Relaxed structures from a DFT study of MoO(NH3)Cl adsorbed on Mo/N-terminated β-Mo2N(001)

They can include metastable forms and reference structures, such as a clean host or a free molecule. Learned potentials proposed many of the starting structures, and made any amorphous part.

A slab (ClH3Mo73N37O), relaxed in rev-vdW-DF2 with the first 72 atoms held:
115
Lattice="12.0037 0 0 -3.0009 9.0027 0 0 0 27.5" pbc="T T F"
Mo 1.511 1.5 6
Mo 7.512 1.5 6
Mo -1.49 4.501 6
Mo 4.511 4.501 6
Mo 1.51 7.502 6
Mo 7.512 7.502 6
N 0.01 0 6.094
N 6.012 0 6.094
N 3.011 3.001 6.094
N 9.013 3.001 6.094
N 0.01 6.002 6.094
N 6.012 6.002 6.094
Mo 4.511 1.5 6.189
Mo 10.513 1.5 6.189
Mo 1.511 4.501 6.189
Mo 7.512 4.501 6.189
Mo -1.49 7.502 6.189
Mo 4.511 7.502 6.189
Mo 3.011 0 7.997
Mo 9.013 0 7.997
Mo 0.01 3.001 7.997
Mo 6.012 3.001 7.997
Mo 3.011 6.002 7.997
Mo 9.013 6.002 7.997
N 1.511 1.5 8.091
N 7.512 1.5 8.091
N -1.49 4.501 8.091
N 4.511 4.501 8.091
N 1.51 7.502 8.091
N 7.512 7.502 8.091
Mo 0.01 0 8.185
Mo 6.012 0 8.185
Mo 3.011 3.001 8.185
Mo 9.013 3.001 8.185
Mo 0.01 6.002 8.185
Mo 6.012 6.002 8.185
Mo 4.511 1.5 9.993
Mo 10.513 1.5 9.993
Mo 1.511 4.501 9.993
Mo 7.512 4.501 9.993
Mo -1.49 7.502 9.993
Mo 4.511 7.502 9.993
N 3.011 0 10.088
N 9.013 0 10.088
N 0.01 3.001 10.088
N 6.012 3.001 10.088
N 3.011 6.002 10.088
N 9.013 6.002 10.088
Mo 1.511 1.5 10.182
Mo 7.512 1.5 10.182
Mo -1.49 4.501 10.182
Mo 4.511 4.501 10.182
Mo 1.51 7.502 10.182
Mo 7.512 7.502 10.182
Mo 0.01 0 11.99
Mo 6.012 0 11.99
Mo 3.011 3.001 11.99
Mo 9.013 3.001 11.99
Mo 0.01 6.002 11.99
Mo 6.012 6.002 11.99
N 4.511 1.5 12.084
N 10.513 1.5 12.084
N 1.511 4.501 12.084
N 7.512 4.501 12.084
N -1.49 7.502 12.084
N 4.511 7.502 12.084
Mo 3.011 0 12.178
Mo 9.013 0 12.178
Mo 0.01 3.001 12.178
Mo 6.012 3.001 12.178
Mo 3.011 6.002 12.178
Mo 9.013 6.002 12.178
Mo 1.53 1.474 14.045
N 3.01 3 14.048
N 9.014 3.011 14.039
N 0.026 5.993 14.049
N -2.986 8.999 14.028
N 6.017 0.005 14.063
Mo 10.494 4.511 14.097
N 5.994 6.011 14.058
Mo 7.545 1.507 14.164
Mo 4.492 4.507 14.171
Mo 1.578 4.565 14.232
Mo 1.527 7.488 14.164
Mo 7.509 7.539 14.154
Mo 4.504 1.496 14.262
Mo 10.483 1.453 14.257
Mo 7.509 4.529 14.251
Mo -1.5 7.487 14.256
Mo 4.481 7.486 14.257
Mo 3.017 0.01 15.96
Mo 5.994 3 15.968
Mo 0.023 6.04 16.042
Mo 3.004 5.997 15.991
Mo 6.014 5.987 16.047
Mo 9.013 5.995 15.967
Mo 5.971 0.004 16.058
Mo 9.071 0.083 16.062
Mo 9.007 2.949 16.109
Mo 3.053 3.032 16.051
N 1.566 1.493 16.154
Mo -0.068 2.904 16.163
N -1.494 4.562 16.21
Mo 8.945 8.981 16.157
N 7.451 1.491 16.292
N 7.481 7.458 16.304
N 4.518 4.524 16.362
N 1.522 7.496 16.355
Mo 10.812 1.725 17.934
O -0.071 0.233 18.124
Cl 8.987 3.208 18.609
N -0.379 2.227 20.001
H 0.034 3.163 20.014
H 0.361 1.539 20.171
H 10.937 2.172 20.758

A slab (ClH3Mo73N37O), relaxed in rev-vdW-DF2 with the first 72 atoms held:
115
Lattice="12.0037 0 0 -3.0009 9.0027 0 0 0 27.5" pbc="T T F"
Mo 1.511 1.5 6
Mo 7.512 1.5 6
Mo -1.49 4.501 6
Mo 4.511 4.501 6
Mo 1.51 7.502 6
Mo 7.512 7.502 6
N 0.01 0 6.094
N 6.012 0 6.094
N 3.011 3.001 6.094
N 9.013 3.001 6.094
N 0.01 6.002 6.094
N 6.012 6.002 6.094
Mo 4.511 1.5 6.189
Mo 10.513 1.5 6.189
Mo 1.511 4.501 6.189
Mo 7.512 4.501 6.189
Mo -1.49 7.502 6.189
Mo 4.511 7.502 6.189
Mo 3.011 0 7.997
Mo 9.013 0 7.997
Mo 0.01 3.001 7.997
Mo 6.012 3.001 7.997
Mo 3.011 6.002 7.997
Mo 9.013 6.002 7.997
N 1.511 1.5 8.091
N 7.512 1.5 8.091
N -1.49 4.501 8.091
N 4.511 4.501 8.091
N 1.51 7.502 8.091
N 7.512 7.502 8.091
Mo 0.01 0 8.185
Mo 6.012 0 8.185
Mo 3.011 3.001 8.185
Mo 9.013 3.001 8.185
Mo 0.01 6.002 8.185
Mo 6.012 6.002 8.185
Mo 4.511 1.5 9.993
Mo 10.513 1.5 9.993
Mo 1.511 4.501 9.993
Mo 7.512 4.501 9.993
Mo -1.49 7.502 9.993
Mo 4.511 7.502 9.993
N 3.011 0 10.088
N 9.013 0 10.088
N 0.01 3.001 10.088
N 6.012 3.001 10.088
N 3.011 6.002 10.088
N 9.013 6.002 10.088
Mo 1.511 1.5 10.182
Mo 7.512 1.5 10.182
Mo -1.49 4.501 10.182
Mo 4.511 4.501 10.182
Mo 1.51 7.502 10.182
Mo 7.512 7.502 10.182
Mo 0.01 0 11.99
Mo 6.012 0 11.99
Mo 3.011 3.001 11.99
Mo 9.013 3.001 11.99
Mo 0.01 6.002 11.99
Mo 6.012 6.002 11.99
N 4.511 1.5 12.084
N 10.513 1.5 12.084
N 1.511 4.501 12.084
N 7.512 4.501 12.084
N -1.49 7.502 12.084
N 4.511 7.502 12.084
Mo 3.011 0 12.178
Mo 9.013 0 12.178
Mo 0.01 3.001 12.178
Mo 6.012 3.001 12.178
Mo 3.011 6.002 12.178
Mo 9.013 6.002 12.178
N 3.023 2.977 14.05
N 8.996 3.018 14.046
N 6.008 6.003 14.049
N -0.003 0.008 14.056
Mo -1.465 4.5 14.13
N 0.022 5.99 14.057
Mo 7.503 7.533 14.129
N 3.007 8.999 14.053
Mo 1.497 1.486 14.152
Mo 7.497 1.512 14.152
Mo 4.521 4.49 14.152
Mo 7.457 4.457 14.25
Mo -1.49 7.502 14.25
Mo 1.504 7.482 14.153
Mo 4.558 1.536 14.253
Mo 10.513 1.516 14.251
Mo 1.51 4.483 14.251
Mo 4.512 7.505 14.257
Mo 3.03 0.011 16.04
Mo 6.057 0.006 16.047
Mo 9.011 0.004 15.979
Mo 0.012 3.004 15.98
Mo 3.007 3.049 16.04
Mo 6.016 3.006 15.98
Mo 9.027 2.956 16.036
Mo 3.016 6 15.982
Mo 5.97 6.005 16.043
Mo 9.004 6.003 16.037
Mo -0.083 6.085 16.124
Mo -2.898 8.919 16.122
N 7.508 1.518 16.346
N 1.51 1.556 16.267
N -1.481 4.448 16.262
N 4.523 4.492 16.347
N 1.579 7.483 16.264
N 7.447 7.53 16.256
Mo -1.545 7.445 17.866
O 9.146 6.141 18.023
Cl 3.113 0.096 18.529
N -1.718 7.256 20.137
H 9.571 6.535 20.275
H -0.847 6.958 20.584
H -2.023 8.122 20.587

A slab (ClH3Mo73N37O), relaxed in rev-vdW-DF2 with the first 72 atoms held:
115
Lattice="12.0037 0 0 -3.0009 9.0027 0 0 0 27.5" pbc="T T F"
Mo 1.511 1.5 6
Mo 7.512 1.5 6
Mo -1.49 4.501 6
Mo 4.511 4.501 6
Mo 1.51 7.502 6
Mo 7.512 7.502 6
N 0.01 0 6.094
N 6.012 0 6.094
N 3.011 3.001 6.094
N 9.013 3.001 6.094
N 0.01 6.002 6.094
N 6.012 6.002 6.094
Mo 4.511 1.5 6.189
Mo 10.513 1.5 6.189
Mo 1.511 4.501 6.189
Mo 7.512 4.501 6.189
Mo -1.49 7.502 6.189
Mo 4.511 7.502 6.189
Mo 3.011 0 7.997
Mo 9.013 0 7.997
Mo 0.01 3.001 7.997
Mo 6.012 3.001 7.997
Mo 3.011 6.002 7.997
Mo 9.013 6.002 7.997
N 1.511 1.5 8.091
N 7.512 1.5 8.091
N -1.49 4.501 8.091
N 4.511 4.501 8.091
N 1.51 7.502 8.091
N 7.512 7.502 8.091
Mo 0.01 0 8.185
Mo 6.012 0 8.185
Mo 3.011 3.001 8.185
Mo 9.013 3.001 8.185
Mo 0.01 6.002 8.185
Mo 6.012 6.002 8.185
Mo 4.511 1.5 9.993
Mo 10.513 1.5 9.993
Mo 1.511 4.501 9.993
Mo 7.512 4.501 9.993
Mo -1.49 7.502 9.993
Mo 4.511 7.502 9.993
N 3.011 0 10.088
N 9.013 0 10.088
N 0.01 3.001 10.088
N 6.012 3.001 10.088
N 3.011 6.002 10.088
N 9.013 6.002 10.088
Mo 1.511 1.5 10.182
Mo 7.512 1.5 10.182
Mo -1.49 4.501 10.182
Mo 4.511 4.501 10.182
Mo 1.51 7.502 10.182
Mo 7.512 7.502 10.182
Mo 0.01 0 11.99
Mo 6.012 0 11.99
Mo 3.011 3.001 11.99
Mo 9.013 3.001 11.99
Mo 0.01 6.002 11.99
Mo 6.012 6.002 11.99
N 4.511 1.5 12.084
N 10.513 1.5 12.084
N 1.511 4.501 12.084
N 7.512 4.501 12.084
N -1.49 7.502 12.084
N 4.511 7.502 12.084
Mo 3.011 0 12.178
Mo 9.013 0 12.178
Mo 0.01 3.001 12.178
Mo 6.012 3.001 12.178
Mo 3.011 6.002 12.178
Mo 9.013 6.002 12.178
N 0.001 0.003 14.041
N 8.993 3.018 14.041
N 0.01 5.998 14.028
N 6.014 0.002 14.061
N 3.018 2.986 14.062
Mo -1.469 4.485 14.051
N 6.007 6.003 14.052
Mo 7.501 7.528 14.087
Mo 1.512 1.46 14.166
Mo 7.497 1.518 14.162
Mo 10.5 1.522 14.249
Mo 7.437 4.444 14.23
Mo 4.525 4.492 14.168
Mo 1.486 7.498 14.155
Mo 4.536 1.526 14.258
Mo 1.499 4.492 14.252
Mo -1.438 7.534 14.258
Mo 4.525 7.519 14.264
Mo 9.005 0.002 15.971
Mo -0.007 3.007 15.951
Mo 2.993 3.042 16.05
Mo 6.007 3.013 15.991
Mo 8.98 2.968 16.038
Mo 3.03 6.008 15.966
Mo 0.07 0.019 16.109
Mo 6.03 0.004 16.055
Mo 5.976 5.984 16.052
Mo -0.062 8.939 16.059
N 10.505 4.454 16.167
Mo 0.028 6.066 16.16
Mo 9.103 6.091 16.165
N 7.447 7.524 16.192
N 1.536 1.554 16.305
N 1.569 7.516 16.295
N 7.485 1.51 16.353
N 4.504 4.494 16.361
Mo -1.716 7.207 17.934
O -0.232 6.076 18.126
Cl 11.809 0.036 18.608
H 8.864 5.965 20.013
N 9.79 6.4 20.005
H -1.511 5.675 20.18
H -2.179 7.09 20.76
